Relaxed structures: Al0.6875Ga0.3125N/Al0.875Ga0.125N on GaN(0001)

Each layer is strained to the substrate's lattice, and an alloy is one quasirandom cell.

A superlattice of the two layers (Al39Ga9N48), relaxed in r2SCAN:
96
Lattice="6.364 0 0 -3.182 5.5114 0 0 0 29.7993" pbc="T T T"
N 4.773 0.959 0.648
N -0.039 3.655 0.644
N 3.22 3.655 0.643
N 1.59 0.915 0.664
Al 0.002 1.838 1.221
Al 3.179 1.838 1.22
Al -1.591 4.594 1.231
Ga 1.59 4.59 1.222
N 0.035 1.859 3.127
N 3.146 1.858 3.123
N -1.591 4.593 3.144
N 1.59 4.553 3.181
Al 1.592 0.918 3.707
Ga 4.771 0.925 3.723
Al -0.006 3.673 3.719
Al 3.188 3.671 3.716
N 1.593 0.918 5.616
N -0.002 3.674 5.626
N 3.184 3.672 5.619
N 4.771 0.919 5.685
Al 0.007 1.839 6.186
Al 3.175 1.842 6.196
Al -1.594 4.592 6.182
Al 1.594 4.584 6.193
N 0.006 1.837 8.08
N 3.177 1.878 8.099
N -1.627 4.575 8.088
N 1.626 4.569 8.103
Ga 1.592 0.915 8.715
Ga 4.772 0.92 8.703
Ga -0.005 3.675 8.706
Al 3.187 3.673 8.704
N 3.223 3.654 10.617
N 1.592 0.915 10.695
N 4.774 0.958 10.679
N -0.037 3.655 10.675
Al 0.005 1.838 11.238
Al 3.18 1.844 11.227
Al -1.595 4.59 11.239
Ga 1.598 4.586 11.231
N 0.036 1.859 13.14
N 3.147 1.863 13.133
N -1.594 4.59 13.155
N 1.594 4.551 13.193
Al 1.592 0.919 13.716
Ga 4.772 0.926 13.731
Al -0.006 3.672 13.73
Al 3.188 3.672 13.737
N 1.592 0.919 15.624
N -0.002 3.673 15.636
N 3.185 3.672 15.639
N 4.773 0.921 15.693
Al 0.008 1.839 16.204
Al 3.175 1.838 16.207
Al -1.59 4.595 16.193
Al 1.591 4.587 16.204
N 0.006 1.837 18.103
N 3.176 1.837 18.105
N -1.591 4.597 18.094
N 1.591 4.59 18.108
Al 1.591 0.917 18.666
Al 4.773 0.922 18.653
Al -0.004 3.674 18.656
Al 3.187 3.674 18.656
N 1.591 0.915 20.572
N 4.773 0.96 20.557
N -0.039 3.656 20.553
N 3.221 3.656 20.553
Al 0.003 1.839 21.129
Al 3.179 1.839 21.129
Al -1.591 4.594 21.14
Ga 1.591 4.59 21.132
N 0.036 1.859 23.032
N 3.146 1.859 23.032
N -1.591 4.593 23.053
N 1.591 4.553 23.091
Al 1.591 0.919 23.614
Ga 4.773 0.926 23.627
Al -0.006 3.672 23.626
Al 3.188 3.672 23.627
N 1.591 0.919 25.52
N -0.003 3.672 25.531
N 3.184 3.672 25.532
N 4.773 0.921 25.588
Al 0.007 1.839 26.099
Al 3.175 1.839 26.1
Al -1.591 4.595 26.087
Al 1.591 4.586 26.097
N 0.006 1.837 27.997
N 3.176 1.837 27.997
N -1.591 4.596 27.986
N 1.59 4.589 28
Al 4.773 0.921 28.545
Al -0.005 3.674 28.548
Al 3.186 3.674 28.549
Al 1.59 0.916 28.558

A superlattice of the two layers (Al39Ga9N48), relaxed in r2SCAN:
96
Lattice="6.364 0 0 -3.182 5.5114 0 0 0 29.7993" pbc="T T T"
N 0.035 1.858 0.639
N 3.146 1.858 0.636
N -1.592 4.592 0.656
N 1.59 4.553 0.693
Al 1.592 0.918 1.22
Ga 4.771 0.925 1.236
Al -0.007 3.673 1.232
Al 3.187 3.671 1.23
N 1.592 0.918 3.13
N -0.003 3.674 3.139
N 3.184 3.672 3.133
N 4.77 0.919 3.198
Al 0.006 1.839 3.7
Al 3.175 1.842 3.709
Al -1.594 4.593 3.696
Al 1.593 4.584 3.706
N 0.006 1.837 5.594
N 3.176 1.878 5.612
N -1.627 4.575 5.601
N 1.626 4.569 5.616
Ga 1.592 0.915 6.228
Ga 4.772 0.921 6.215
Ga -0.005 3.675 6.218
Al 3.186 3.674 6.216
N 3.222 3.655 8.128
N 1.591 0.916 8.207
N 4.774 0.959 8.191
N -0.037 3.655 8.187
Al 0.004 1.838 8.749
Al 3.179 1.845 8.739
Al -1.596 4.591 8.75
Ga 1.598 4.587 8.741
N 3.146 1.863 10.644
N 0.036 1.859 10.651
N -1.594 4.591 10.666
N 1.594 4.552 10.704
Al 1.592 0.919 11.227
Ga 4.772 0.926 11.242
Al -0.006 3.672 11.239
Al 3.188 3.672 11.246
N 1.592 0.919 13.136
N -0.002 3.673 13.146
N 3.185 3.672 13.15
N 4.773 0.921 13.205
Al 0.007 1.839 13.714
Al 3.175 1.839 13.718
Al -1.59 4.595 13.706
Al 1.591 4.587 13.715
N 0.006 1.837 15.613
N 3.176 1.837 15.614
N -1.59 4.597 15.605
N 1.591 4.59 15.617
Al 1.591 0.917 16.178
Al 4.774 0.922 16.164
Al -0.004 3.673 16.167
Al 3.187 3.674 16.166
N 1.591 0.915 18.085
N 4.773 0.959 18.068
N -0.039 3.656 18.065
N 3.221 3.656 18.064
Al 0.003 1.839 18.64
Al 3.179 1.839 18.64
Ga 1.591 4.59 18.643
Al -1.591 4.593 18.652
N 0.036 1.859 20.544
N 3.146 1.859 20.544
N -1.591 4.593 20.566
N 1.591 4.553 20.603
Al 1.591 0.919 21.126
Ga 4.773 0.926 21.139
Al -0.006 3.671 21.138
Al 3.188 3.671 21.138
N 1.591 0.919 23.034
N -0.003 3.672 23.043
N 3.184 3.672 23.043
N 4.773 0.921 23.101
Al 0.007 1.838 23.612
Al 3.175 1.838 23.612
Al -1.591 4.594 23.6
Al 1.591 4.586 23.609
N 0.006 1.837 25.509
N 3.176 1.837 25.51
N -1.591 4.596 25.499
N 1.591 4.589 25.512
Al 1.591 0.916 26.071
Al 4.773 0.921 26.056
Al -0.005 3.673 26.06
Al 3.186 3.673 26.06
N 1.59 0.915 27.977
N 4.773 0.959 27.959
N -0.039 3.655 27.956
N 3.22 3.655 27.957
Al 0.002 1.838 28.534
Al 3.179 1.838 28.532
Al -1.591 4.593 28.543
Ga 1.59 4.59 28.535
